Relaxed structures: P-6m2 NbN(10-11) on Pbcn MgNb2O6(100)

5 cells of NbN(10-11) on 2 of MgNb2O6(100), with [1-10-1] along [010]; the film is strained by +4.9% and −4.1% in the plane and −0.2% along its normal. The learned potential PET-MAD placed the film on the substrate, for up to three pairs of terminations. DFT then relaxed up to 6 Å on each side of the interface, with the rest of the substrate held and the rest of the film rigid, and the same atoms of each slab alone.

The strained slab of P-6m2 NbN(10-11) alone (35 N and 35 Nb atoms), relaxed in r2SCAN+rVV10:
70
Lattice="0 5.6844 0 -10.0287 0 0 0 0 25.6" pbc="T T F"
Nb -5.673 0.067 6.964
Nb -9.684 1.204 6.964
Nb -3.667 2.341 6.964
Nb -7.679 3.477 6.964
Nb -1.661 4.614 6.964
N -2.022 1.056 7.298
N -6.034 2.193 7.298
N -0.016 3.33 7.298
N -4.028 4.467 7.298
N -8.039 5.604 7.298
Nb -3.389 0.204 8.822
Nb -7.4 1.341 8.822
Nb -1.383 2.477 8.822
Nb -5.394 3.614 8.822
Nb -9.406 4.751 8.822
N -5.678 0.055 9.138
N -9.69 1.192 9.138
N -3.672 2.329 9.138
N -7.684 3.466 9.138
N -1.667 4.602 9.138
Nb -1.059 0.339 10.741
Nb -5.071 1.476 10.741
Nb -9.082 2.613 10.741
Nb -3.065 3.75 10.741
Nb -7.076 4.886 10.741
N -3.344 0.187 11.062
N -7.355 1.324 11.062
N -1.338 2.461 11.062
N -5.35 3.597 11.062
N -9.361 4.734 11.062
Nb -8.767 0.483 12.645
Nb -2.749 1.62 12.645
Nb -6.761 2.757 12.645
Nb -0.744 3.894 12.645
Nb -4.755 5.031 12.645
N -1.018 0.327 12.968
N -5.029 1.464 12.968
N -9.041 2.6 12.968
N -3.023 3.737 12.968
N -7.035 4.874 12.968
Nb -6.439 0.623 14.547
Nb -0.421 1.76 14.547
Nb -4.433 2.897 14.547
Nb -8.444 4.034 14.547
Nb -2.427 5.17 14.547
N -8.713 0.467 14.869
N -2.695 1.604 14.869
N -6.707 2.74 14.869
N -0.69 3.877 14.869
N -4.701 5.014 14.869
Nb -4.1 0.756 16.474
Nb -8.111 1.893 16.474
Nb -2.094 3.03 16.474
Nb -6.106 4.167 16.474
Nb -0.089 5.303 16.474
N -6.39 0.605 16.777
N -0.372 1.742 16.777
N -4.384 2.878 16.777
N -8.395 4.015 16.777
N -2.378 5.152 16.777
Nb -1.855 0.914 18.354
Nb -5.867 2.051 18.354
Nb -9.878 3.188 18.354
Nb -3.861 4.325 18.354
Nb -7.872 5.462 18.354
N -3.969 0.692 18.604
N -7.98 1.829 18.604
N -1.963 2.965 18.604
N -5.974 4.102 18.604
N -9.986 5.239 18.604
